Relaxed point defects in SSe5 (C2)

Each is one defect in a periodic cell, named by the atoms that it adds and removes. Nearby atoms may have rearranged, and its site needn't be the most stable one. Unless it was free, the lattice is the bulk crystal's, which may come from another functional.

S in place of one Se atom (S22Se104, charge -6), relaxed in r2SCAN+rVV10:
126
Lattice="3.7466 10.7721 0.0104 -7.4932 8.6177 -0.0207 0.024 4.3088 29.5468" pbc="T T T"
S -3.874 11.682 -0.005
S 0.13 9.503 0.073
S 0.073 13.776 0.074
S -3.472 15.765 0.075
S 0.654 4.117 1.359
S -2.983 6.252 1.37
S -6.731 8.339 1.425
S 0.632 8.139 1.527
S -3.18 10.425 1.457
S 0.797 12.529 1.596
S -2.923 14.442 1.587
Se -0.94 4.117 2.97
Se -4.576 5.965 2.984
Se -0.962 8.246 3.104
Se 3 10.197 3.091
Se -4.792 10.414 3.056
S -0.601 12.488 3.105
Se -4.524 14.647 3.119
Se -0.274 1.191 4.557
Se -0.035 5.444 4.673
Se -3.922 7.408 4.693
Se 0.038 9.678 4.742
Se -3.772 11.77 4.714
Se 0.062 13.921 4.667
Se -3.588 16.141 4.787
Se 0.859 3.798 6.301
Se 1.293 12.337 6.251
Se -2.762 5.792 6.429
Se 0.847 8.172 6.41
Se -2.973 10.226 6.364
Se -2.818 14.521 6.436
Se -2.617 18.557 6.613
Se -0.789 3.72 7.998
Se -0.89 8.149 8.045
Se -4.704 10.155 7.993
Se 3.04 10.284 8.027
Se -0.565 12.41 7.977
Se -4.584 14.621 8.024
Se -0.629 16.458 8.085
Se -3.857 11.731 9.631
Se -0.026 5.297 9.662
Se -3.737 7.337 9.71
Se -0.074 9.634 9.741
Se 0.155 13.809 9.735
Se -3.759 16.081 9.724
Se -3.689 20.342 9.758
Se -2.831 5.956 11.446
Se 0.68 8.136 11.446
Se -3.05 10.35 11.382
Se -6.613 12.516 11.366
Se -2.973 14.575 11.408
Se 0.909 12.326 11.496
Se -2.849 18.854 11.451
Se -0.845 3.875 13.09
Se -1.036 8.193 13.125
Se -4.784 10.46 13.059
Se -0.797 12.539 13.139
Se -4.645 14.677 13.103
Se -4.53 18.89 13.149
Se -0.781 16.678 13.153
Se -3.973 7.602 14.647
Se -3.828 11.848 14.709
Se -3.786 20.454 14.714
Se -0.088 5.292 14.784
Se -0.078 9.654 14.76
Se 0.115 14.009 14.822
Se -3.708 16.145 14.77
Se 0.757 8.152 16.431
Se -2.951 10.271 16.359
Se -2.899 14.599 16.436
Se -2.467 18.715 16.438
Se -6.55 12.28 16.45
Se 0.954 12.356 16.46
Se -2.693 5.653 16.673
Se -0.692 3.525 18.126
Se -0.964 8.086 18.072
Se -4.605 10.189 18.055
Se -0.784 12.447 18.088
Se -4.631 14.623 18.075
Se -0.752 16.684 18.089
Se -4.29 18.848 18.052
Se -0.06 5.209 19.726
Se -3.791 11.783 19.694
Se -3.744 7.396 19.825
Se -0.118 9.573 19.767
Se 0.023 13.938 19.769
Se -3.791 16.087 19.775
Se -3.569 20.243 19.829
Se 0.665 8.086 21.446
Se -2.984 10.393 21.449
Se -6.611 12.487 21.459
Se 0.866 12.492 21.505
Se -2.985 14.594 21.475
Se 0.874 16.694 21.526
Se -2.803 18.753 21.56
Se -1.067 8.122 23.135
Se -4.679 10.59 23.12
Se -0.743 12.663 23.211
Se 2.917 14.547 23.199
Se -4.67 14.67 23.163
Se -4.586 18.828 23.156
Se -0.725 16.685 23.307
Se -0.149 9.659 24.724
Se -0.156 18.473 24.694
Se -3.704 11.961 24.761
Se -3.729 16.138 24.823
Se -3.734 20.271 24.821
Se -0.054 5.193 24.905
Se 0.123 14.216 25.047
Se 0.783 8.22 26.397
Se -2.896 10.334 26.414
Se -2.537 18.828 26.38
Se -6.428 12.308 26.461
Se -2.93 14.676 26.535
Se 0.69 12.355 26.578
Se 0.947 16.178 26.955
S -0.781 8.202 27.983
S -4.461 10.324 27.998
S 3.283 14.166 28.04
S -4.596 14.777 28.055
S -4.214 19.002 28.073
S -0.804 12.706 28.154
S -0.75 16.891 28.193
S -0.189 4.914 29.406
S -0.087 9.564 29.379
S -3.842 11.676 29.442

S in place of one Se atom (S22Se104, charge -8), loosely relaxed in r2SCAN+rVV10:
126
Lattice="3.7466 10.7721 0.0104 -7.4932 8.6177 -0.0207 0.024 4.3088 29.5468" pbc="T T T"
S -3.961 7.36 0.042
S -3.799 11.656 0.09
S 0.168 9.436 0.157
S 0.646 4.156 1.378
S -3.266 6.148 1.532
S 0.668 7.97 1.515
S -3.111 10.364 1.532
S 0.714 12.786 1.494
S -2.9 14.742 1.488
S -3.253 19.013 1.543
Se 2.377 10.119 3.048
S -0.727 12.908 2.964
Se -0.776 4.276 3.065
Se -4.686 10.405 3.126
Se -4.412 14.611 3.118
Se -0.838 8.106 3.176
Se -1.149 16.862 3.203
Se -0.103 9.955 4.409
Se 3.126 11.87 4.47
Se 0.057 14.165 4.577
Se -3.658 11.855 4.696
Se 0.241 5.667 4.816
Se -3.88 7.461 4.82
Se -3.613 16.284 5
Se 1.286 12.335 5.974
Se 0.925 3.808 6.308
Se -2.626 10.273 6.257
Se -2.746 5.923 6.371
Se -2.516 14.395 6.469
Se -2.972 18.281 6.621
Se 1.18 7.862 6.691
Se -0.779 3.761 7.945
Se -4.41 10.1 7.908
Se -0.765 8.218 7.974
Se 2.624 9.977 7.991
Se -0.695 12.396 8.032
Se -4.242 14.28 8.032
Se -0.574 16.473 8.108
Se 0.06 5.267 9.634
Se -3.882 20.204 9.632
Se -3.665 7.346 9.71
Se -0.133 9.766 9.659
Se -3.777 11.553 9.657
Se -3.659 15.901 9.682
Se 0.105 13.779 9.771
Se -6.571 12.458 11.32
Se -3.014 18.815 11.336
Se -2.765 5.966 11.441
Se 0.806 8.264 11.377
Se -2.901 10.174 11.434
Se 0.774 12.283 11.522
Se -2.869 14.529 11.458
Se -0.738 3.819 13.066
Se -0.839 8.254 13.098
Se -4.644 10.121 13.102
Se 2.88 10.247 13.141
Se -4.672 14.7 13.058
Se -0.713 16.801 13.125
Se -0.963 12.415 13.168
Se -0.083 5.434 14.623
Se -4.046 11.764 14.653
Se -3.624 7.541 14.768
Se -0.035 9.649 14.792
Se 0.007 13.882 14.784
Se -3.756 16.06 14.751
Se -3.703 20.394 14.754
Se -2.631 5.904 16.37
Se -6.188 12.177 16.403
Se -2.912 14.482 16.399
Se -2.848 18.886 16.442
Se 0.957 8.004 16.478
Se 0.828 12.389 16.462
Se -2.7 10.015 16.63
Se -0.567 3.737 17.99
Se -0.67 16.736 18.011
Se -0.703 7.945 18.117
Se -4.445 10.172 18.111
Se -0.876 12.362 18.13
Se -4.596 14.414 18.073
Se -4.542 18.895 18.113
Se 0.058 5.226 19.725
Se -0.03 13.945 19.728
Se -3.754 15.946 19.749
Se -3.678 7.374 19.761
Se 0.008 9.496 19.82
Se -3.725 11.739 19.817
Se -3.706 20.392 19.784
Se 0.798 8.039 21.529
Se -6.647 12.432 21.504
Se 0.83 12.561 21.491
Se -2.868 14.552 21.483
Se 0.962 16.66 21.458
Se -2.867 18.934 21.493
Se -3.034 10.282 21.577
Se -1.01 8.077 23.147
Se -4.611 18.895 23.13
Se -4.695 10.677 23.236
Se -0.742 12.672 23.219
Se -4.574 14.617 23.165
Se 2.859 14.59 23.205
Se -0.668 16.741 23.227
Se -0.089 18.546 24.552
Se -0.174 9.65 24.75
Se -3.71 16.138 24.809
Se -3.835 20.348 24.821
Se -0.033 5.291 24.857
Se -3.633 11.963 24.876
Se 0.101 14.432 25.136
Se 0.786 8.202 26.408
Se -2.723 18.89 26.424
Se -6.474 12.427 26.45
Se -3.012 10.29 26.553
Se 0.528 12.362 26.603
Se -2.898 14.732 26.571
Se 0.806 16.233 26.804
S -0.77 8.154 27.995
S 3.195 14.331 28.006
S -4.331 18.869 28.034
S -4.637 10.44 28.079
S -4.556 14.813 28.122
S -0.869 16.941 28.135
S -0.88 12.79 28.219
S -0.184 9.567 29.373
S 0.053 18.225 29.428
S -0.197 4.956 29.488
S -3.759 20.159 29.523

S in place of one Se atom (S22Se104, charge -1, atomic moments summing to 0.6 μB), loosely relaxed in r2SCAN+rVV10:
126
Lattice="3.7466 10.7721 0.0104 -7.4932 8.6177 -0.0207 0.024 4.3088 29.5468" pbc="T T T"
S -0.015 0.871 0.01
S -0.009 5.187 0.004
S -3.763 7.327 -0.008
S -0.028 9.488 0.011
S -3.76 11.646 0.007
S -0.018 13.785 0.017
S -3.766 15.949 0.007
S -2.989 6.085 1.44
S -6.752 8.24 1.441
S 0.753 3.951 1.463
S 0.729 8.256 1.476
S -3.01 10.406 1.468
S 0.733 12.542 1.478
S -3.014 14.71 1.471
Se -4.567 5.974 3.036
Se -0.829 3.844 3.052
Se -0.862 8.151 3.062
Se -4.602 10.302 3.053
Se 2.909 10.305 3.064
Se -0.846 12.45 3.072
Se -4.595 14.623 3.061
Se 0.034 0.989 4.721
Se 0.021 5.317 4.728
Se -3.721 7.436 4.715
Se -0.011 9.604 4.75
Se 0.038 13.902 4.744
Se -3.731 16.093 4.731
Se -3.76 11.752 4.754
Se 0.848 3.849 6.417
Se -2.848 5.963 6.387
Se 0.835 8.121 6.417
Se -2.96 10.26 6.433
Se 0.894 12.412 6.406
Se -2.89 14.605 6.407
Se -2.869 18.885 6.368
Se -0.874 3.906 8.068
Se -0.872 8.134 8.089
Se -4.691 10.28 8.095
Se 2.925 10.322 8.088
Se -0.821 12.435 8.073
Se -4.563 14.68 8.092
Se -0.82 16.721 8.073
S -3.84 20.357 9.524
Se 0.007 9.612 9.742
Se -3.76 11.744 9.74
Se 0.054 13.889 9.729
Se 0.029 5.314 9.75
Se -3.755 7.405 9.751
Se -3.684 16.194 9.751
Se -2.83 5.907 11.423
Se 0.875 8.151 11.41
Se -2.92 10.256 11.397
Se -6.63 12.402 11.373
Se 0.997 12.382 11.385
Se -2.856 14.619 11.398
Se -2.776 18.774 11.549
Se -0.728 12.398 13.038
Se -4.556 14.61 13.049
Se -0.819 3.791 13.078
Se -0.834 8.116 13.076
Se -4.636 10.206 13.058
Se -0.744 16.6 13.111
Se -4.518 18.896 13.08
Se -3.756 11.722 14.719
Se 0.056 13.864 14.749
Se -3.72 16.078 14.742
Se 0.025 5.281 14.755
Se -3.714 7.365 14.762
Se 0.001 9.598 14.752
Se -3.731 20.366 14.787
Se 0.864 8.138 16.431
Se -2.898 10.275 16.403
Se -6.614 12.444 16.421
Se -2.868 14.59 16.409
Se -2.852 5.935 16.462
Se 0.893 12.391 16.457
Se -2.868 18.889 16.463
Se -0.823 3.795 18.116
Se -0.839 8.113 18.102
Se -4.594 10.262 18.089
Se -0.833 12.409 18.103
Se -4.572 14.574 18.079
Se -0.829 16.708 18.126
Se -4.573 18.875 18.123
Se 0.007 5.279 19.794
Se -3.743 7.418 19.789
Se -0.008 9.592 19.783
Se -3.748 11.737 19.769
Se 0 13.88 19.789
Se -3.744 16.046 19.77
Se -3.742 20.355 19.803
Se 0.848 8.124 21.462
Se -2.898 10.273 21.452
Se -6.633 12.43 21.453
Se 0.847 12.413 21.476
Se -2.896 14.577 21.454
Se 0.858 16.722 21.477
Se -2.895 18.878 21.476
Se -0.856 8.114 23.134
Se -4.603 10.265 23.124
Se -0.862 12.42 23.144
Se -4.602 14.58 23.126
Se -0.853 16.719 23.144
Se -4.603 18.883 23.143
Se 2.897 14.573 23.151
Se -0.012 5.283 24.819
Se -0.019 9.594 24.813
Se -3.765 11.745 24.803
Se -0.014 13.896 24.821
Se -3.76 16.056 24.808
Se -0.013 18.203 24.818
Se -3.757 20.361 24.818
Se 0.828 8.135 26.505
Se -2.921 10.283 26.493
Se -6.666 12.441 26.493
Se 0.824 12.436 26.516
Se -2.923 14.594 26.503
Se 0.827 16.746 26.514
Se -2.918 18.899 26.509
S -0.746 8.249 28.099
S -4.498 10.393 28.084
S -0.759 12.552 28.1
S -4.5 14.717 28.095
S 2.993 14.713 28.111
S -0.753 16.857 28.102
S -4.498 19.016 28.096

S in place of one Se atom (S22Se104, charge -3, atomic moments summing to 0.6 μB), relaxed in r2SCAN+rVV10:
126
Lattice="3.7466 10.7721 0.0104 -7.4932 8.6177 -0.0207 0.024 4.3088 29.5468" pbc="T T T"
S 0.038 13.78 0.048
S 0.753 3.975 1.421
S -2.962 6.122 1.426
S -6.686 8.207 1.419
S 0.739 8.206 1.448
S -3.028 10.401 1.452
S 0.788 12.528 1.542
S -2.995 14.632 1.474
Se -0.854 3.877 3.016
Se -4.576 6.006 3.004
Se -0.836 8.156 3.048
Se -4.643 10.311 3.027
Se 2.971 10.25 3.044
S -0.626 12.523 3.042
Se -4.576 14.63 3.061
Se 0.037 13.962 4.611
Se -0.038 0.995 4.652
Se -0.016 5.292 4.72
Se -3.796 7.439 4.686
Se 0.038 9.638 4.705
Se -3.757 11.75 4.7
Se -3.692 16.112 4.706
Se 0.837 3.77 6.39
Se -2.879 5.883 6.412
Se 0.873 8.147 6.386
Se -2.916 10.257 6.365
Se 1.005 12.358 6.432
Se -2.826 14.568 6.383
Se -2.81 18.781 6.492
Se -0.837 8.138 8.048
Se -4.62 10.257 8.036
Se -0.739 12.432 8.015
Se -4.546 14.601 8.023
Se -0.86 3.771 8.059
Se 2.966 10.24 8.09
Se -0.812 16.673 8.071
Se -0.011 5.277 9.725
Se -3.757 7.418 9.732
Se -0.011 9.629 9.727
Se -3.755 11.758 9.697
Se 0.012 13.896 9.743
Se -3.736 16.071 9.726
Se -3.755 20.364 9.759
Se -2.912 5.96 11.424
Se 0.818 8.166 11.426
Se -2.909 10.306 11.391
Se -6.648 12.444 11.395
Se -2.922 14.597 11.434
Se 0.832 12.421 11.463
Se -2.92 18.892 11.458
Se -0.858 3.826 13.091
Se -0.902 8.163 13.091
Se -4.61 10.323 13.069
Se -0.875 12.471 13.124
Se -4.645 14.633 13.094
Se -0.863 16.769 13.112
Se 2.884 10.311 13.158
Se -3.773 11.824 14.735
Se -0.042 5.329 14.752
Se -3.747 7.465 14.764
Se -0.076 9.598 14.823
Se -0.03 13.952 14.8
Se -3.792 16.074 14.8
Se -3.72 20.396 14.796
Se -6.616 12.507 16.428
Se -2.893 5.992 16.464
Se 0.694 8.114 16.51
Se -2.984 10.391 16.462
Se 0.808 12.482 16.503
Se -2.997 14.594 16.496
Se -2.863 18.913 16.469
Se -0.843 3.828 18.149
Se -4.745 10.529 18.112
Se -1.098 8.15 18.179
Se -0.811 12.622 18.223
Se -4.7 14.679 18.18
Se -0.793 16.788 18.188
Se -4.545 18.98 18.157
Se -3.883 7.734 19.621
Se -0.102 5.253 19.84
Se -0.118 9.575 19.82
Se -3.813 11.867 19.788
Se -3.738 16.134 19.813
Se -3.679 20.465 19.772
Se 0.162 14.133 19.892
Se 0.749 8.064 21.441
Se -2.938 10.222 21.409
Se -2.509 18.83 21.369
Se -6.514 12.231 21.544
Se 0.938 12.426 21.469
Se -2.877 14.623 21.451
Se 1.173 16.42 21.706
Se -4.331 18.83 23.022
Se -0.963 7.949 23.092
Se -4.571 10.142 23.113
Se -0.782 12.451 23.09
Se -4.583 14.561 23.112
Se -0.696 16.698 23.086
Se 3.08 14.281 23.192
Se -0.079 9.522 24.743
Se 0.024 5.13 24.823
Se -3.734 11.681 24.785
Se 0.032 13.93 24.784
Se -3.75 16.077 24.767
Se 0.033 18.146 24.836
Se -3.633 20.25 24.785
Se 0.804 8.11 26.43
Se -2.867 10.248 26.471
Se -6.585 12.348 26.506
Se 0.863 12.432 26.466
Se -2.909 14.614 26.464
Se -2.837 18.768 26.525
Se 0.868 16.679 26.561
S -0.714 12.554 28.049
S -4.491 14.703 28.049
S -0.75 8.194 28.055
S -4.447 10.328 28.065
S 3.052 14.609 28.104
S -4.455 18.949 28.065
S -0.688 16.825 28.161
S 0.032 5.115 29.528
S 0 9.479 29.484
S -3.713 11.624 29.491
S 0.026 13.775 29.537
S -3.738 15.936 29.525
S -3.694 20.174 29.533

S in place of one Se atom (S22Se104, charge -7, atomic moments summing to 0.6 μB), loosely relaxed in r2SCAN+rVV10:
126
Lattice="3.7466 10.7721 0.0104 -7.4932 8.6177 -0.0207 0.024 4.3088 29.5468" pbc="T T T"
S -3.626 15.845 0.024
S 0.262 9.436 0.135
S -3.904 11.685 0.074
S 0.589 4.096 1.392
S -3.125 6.209 1.426
S -6.86 8.262 1.422
S 0.674 7.986 1.53
S -3.169 10.402 1.498
S 0.78 12.712 1.525
S -2.879 14.619 1.526
Se -0.946 4.185 3.028
Se 2.756 10.15 3.039
S -0.635 12.705 3.021
Se -4.722 6.076 3.056
Se -0.914 8.195 3.115
Se -4.754 10.367 3.11
Se -4.439 14.618 3.118
Se 3.308 11.904 4.491
Se -0.041 9.794 4.569
Se 0.018 14.089 4.607
Se 0.051 5.549 4.721
Se -3.887 7.469 4.749
Se -3.711 11.744 4.733
Se -3.628 16.211 4.827
Se 1.233 12.312 6.213
Se 0.847 3.803 6.282
Se -2.799 10.175 6.338
Se -2.785 5.89 6.369
Se -2.652 14.493 6.382
Se 0.996 7.965 6.562
Se -2.845 18.452 6.607
Se -0.603 12.437 7.95
Se -0.814 3.75 7.958
Se -0.803 8.14 8.035
Se -4.566 10.101 7.965
Se 2.809 10.158 8.001
Se -4.374 14.438 7.988
Se -0.639 16.498 8.076
Se -3.775 11.613 9.635
Se 0.029 5.245 9.662
Se -3.695 7.333 9.714
Se -0.076 9.695 9.703
Se 0.109 13.835 9.73
Se -3.71 15.987 9.672
Se -3.84 20.303 9.676
Se -6.595 12.422 11.342
Se -2.789 5.958 11.441
Se 0.789 8.246 11.417
Se -2.905 10.228 11.394
Se -2.926 14.559 11.428
Se -2.978 18.873 11.392
Se 0.795 12.33 11.489
Se -0.756 3.813 13.093
Se -0.901 8.321 13.114
Se -4.617 10.197 13.098
Se -0.941 12.454 13.133
Se -4.7 14.651 13.062
Se -0.749 16.787 13.12
Se 2.908 10.33 13.171
Se -0.126 5.485 14.595
Se -3.944 11.748 14.702
Se -3.788 16.049 14.748
Se -3.678 7.514 14.768
Se -0.05 9.716 14.773
Se 0.005 13.923 14.766
Se -3.663 20.462 14.809
Se -2.634 5.887 16.383
Se 0.854 12.429 16.444
Se -2.926 14.497 16.403
Se 0.891 8.036 16.455
Se -6.281 12.148 16.531
Se -2.843 18.863 16.459
Se -2.738 10.064 16.588
Se -0.638 3.744 18.024
Se -0.673 16.711 18.04
Se -0.76 8 18.111
Se -4.42 10.112 18.148
Se -0.848 12.412 18.115
Se -4.617 14.436 18.08
Se -4.542 18.896 18.121
Se 0.018 5.252 19.749
Se -0.001 13.963 19.74
Se -3.674 7.346 19.789
Se -0.018 9.519 19.826
Se -3.715 11.729 19.801
Se -3.76 15.962 19.758
Se -3.688 20.365 19.812
Se 0.779 8.051 21.528
Se -6.644 12.456 21.497
Se 0.869 12.555 21.485
Se -2.884 14.543 21.485
Se 0.94 16.639 21.5
Se -2.866 18.897 21.511
Se -2.995 10.293 21.565
Se -4.621 18.873 23.144
Se -1.015 8.06 23.152
Se -4.64 10.682 23.223
Se -0.724 12.655 23.201
Se -4.585 14.622 23.17
Se 2.882 14.584 23.21
Se -0.683 16.735 23.269
Se -0.079 18.52 24.622
Se -0.171 9.645 24.75
Se -3.72 16.14 24.821
Se -3.814 20.32 24.827
Se -0.026 5.28 24.868
Se -3.58 11.982 24.851
Se 0.067 14.376 25.119
Se 0.801 8.199 26.401
Se -6.418 12.41 26.394
Se -2.681 18.871 26.418
Se -2.929 10.298 26.497
Se 0.526 12.348 26.583
Se -2.924 14.746 26.588
Se 0.789 16.119 26.954
S 3.249 14.218 27.941
S -0.772 8.13 27.974
S -4.553 10.418 28.021
S -4.617 14.824 28.1
S -4.293 18.954 28.065
S -0.834 12.776 28.236
S -0.884 16.931 28.213
S -0.225 4.887 29.388
S -0.164 9.515 29.378
S -3.893 11.703 29.494
S 0.072 18.192 29.505
